Relaxed surfaces of MnZn8Al16W6V (Pm)

Miller indices refer to the conventional cell with roughly a = 4.9 Å, b = 5.3 Å, c = 18.1 Å, beta = 99.9°. A slab's termination, or an adsorbate's site, needn't be the most stable one. Unless it was free, the lattice is the bulk crystal's, which may come from another functional.

A (001) slab with OH added as an adsorbate (Al32HMn2OV2W12Zn16, net moment 4.3 μB), relaxed in RPBE with the first 32 atoms held:
66
Lattice="7.3257 0 0 -0.617 7.2996 0 0 0 30.6541" pbc="T T F"
Zn 0.819 0.891 5.992
Zn 4.174 4.541 5.992
Al 3.411 1.671 6.125
Al 1.377 3.54 6.125
Al 6.765 5.321 6.125
Al 4.732 7.189 6.125
V 6.045 2.593 6.259
V 2.074 6.242 6.259
Al 2.401 0.626 8.405
Zn 5.062 1.522 8.42
Al 0.422 2.445 8.405
W 3.094 3.366 8.393
Al 5.755 4.276 8.405
Zn 1.09 5.172 8.42
Al 3.776 6.095 8.405
W 6.448 7.016 8.393
W 4.088 0.463 10.697
Al 6.752 1.372 10.679
Zn 2.09 2.274 10.677
Al 4.769 3.194 10.679
W 0.117 4.112 10.697
Al 2.781 5.021 10.679
Zn 5.444 5.924 10.677
Al 0.798 6.844 10.679
Al 5.772 0.301 12.952
W 1.116 1.215 12.964
Al 3.785 2.127 12.952
Zn 6.455 3.038 12.952
Al 1.801 3.951 12.952
W 4.471 4.864 12.964
Al -0.186 5.777 12.952
Zn 2.484 6.688 12.952
Zn 0.131 0.142 15.227
Al 2.804 1.054 15.23
W 5.468 1.964 15.223
Al 0.814 2.877 15.225
Zn 3.485 3.792 15.227
Al 6.153 4.704 15.225
W 1.502 5.619 15.225
Al 4.169 6.532 15.23
Zn 4.483 0.892 17.524
Al 7.15 1.803 17.5
W 2.504 2.718 17.482
Al 5.166 3.626 17.5
Zn 0.517 4.548 17.48
Al 3.188 5.453 17.507
W 5.853 6.373 17.483
Al 1.195 7.285 17.507
W 6.866 3.485 19.709
Al 6.148 0.747 19.803
Zn 1.511 1.657 19.762
Al 4.2 2.539 19.8
Al 2.184 4.364 19.767
Zn 4.88 5.294 19.763
Al 0.194 6.192 19.767
W 2.882 7.12 19.847
Mn 0.485 0.58 21.874
Mn 3.892 4.179 21.871
Al 3.152 1.474 22.133
Al 1.179 3.218 22.105
Al 6.463 5.095 22.103
Zn 1.704 5.837 22.069
Al 4.554 6.911 22.135
Zn 5.905 2.438 22.169
O 4.025 0.397 23.496
H 4.473 0.884 24.211

A (001) slab with OH added as an adsorbate (Al32HMn2OV2W12Zn16, net moment 3.9 μB), relaxed in RPBE with the first 32 atoms held:
66
Lattice="7.3257 0 0 -0.617 7.2996 0 0 0 30.6541" pbc="T T F"
Zn 5.773 2.296 5.92
Zn 1.801 5.945 5.92
Al 3.133 1.448 6.075
Al 1.179 3.243 6.075
Al 6.487 5.098 6.075
Al 4.533 6.893 6.075
Mn 0.519 0.565 6.255
Mn 3.873 4.215 6.255
Al 6.153 0.742 8.37
Zn 1.522 1.656 8.375
Al 4.192 2.543 8.37
W 6.853 3.471 8.402
Al 2.181 4.391 8.37
Zn 4.877 5.306 8.375
Al 0.221 6.193 8.37
W 2.882 7.121 8.402
W 2.497 2.717 10.647
W 5.851 6.366 10.647
Zn 4.5 0.911 10.669
Al 7.163 1.812 10.653
Al 5.174 3.64 10.653
Zn 0.529 4.561 10.669
Al 3.191 5.462 10.653
Al 1.203 7.29 10.653
Zn 0.129 0.14 12.921
Al 2.803 1.055 12.929
W 5.474 1.97 12.936
Al 0.815 2.882 12.929
Zn 3.483 3.79 12.921
Al 6.157 4.705 12.929
W 1.502 5.62 12.936
Al 4.17 6.532 12.929
Al 5.773 0.305 15.196
W 1.119 1.22 15.197
Al 3.788 2.131 15.204
Zn 6.454 3.039 15.199
Al 1.801 3.951 15.199
W 4.471 4.866 15.2
Al -0.183 5.78 15.198
Zn 2.485 6.691 15.197
W 4.089 0.467 17.447
Al 6.756 1.374 17.469
Zn 2.107 2.293 17.498
Al 4.775 3.197 17.49
W 0.113 4.108 17.453
Al 2.781 5.022 17.467
Zn 5.456 5.939 17.472
Al 0.803 6.853 17.469
Al 2.395 0.627 19.749
Al 0.411 2.425 19.739
Zn 1.089 5.173 19.73
Al 3.765 6.108 19.705
W 6.455 7.018 19.723
Zn 5.052 1.522 19.771
W 3.092 3.361 19.818
Al 5.767 4.286 19.765
V 2.089 6.267 21.869
V 5.999 2.605 21.966
Al 1.323 3.542 21.982
Al 6.806 5.393 22.039
Al 4.764 7.176 21.963
Al 3.352 1.637 22.12
Zn 4.209 4.661 22.056
Zn 0.765 0.865 22.241
O 4.381 2.548 23.434
H 4.604 2.061 24.245
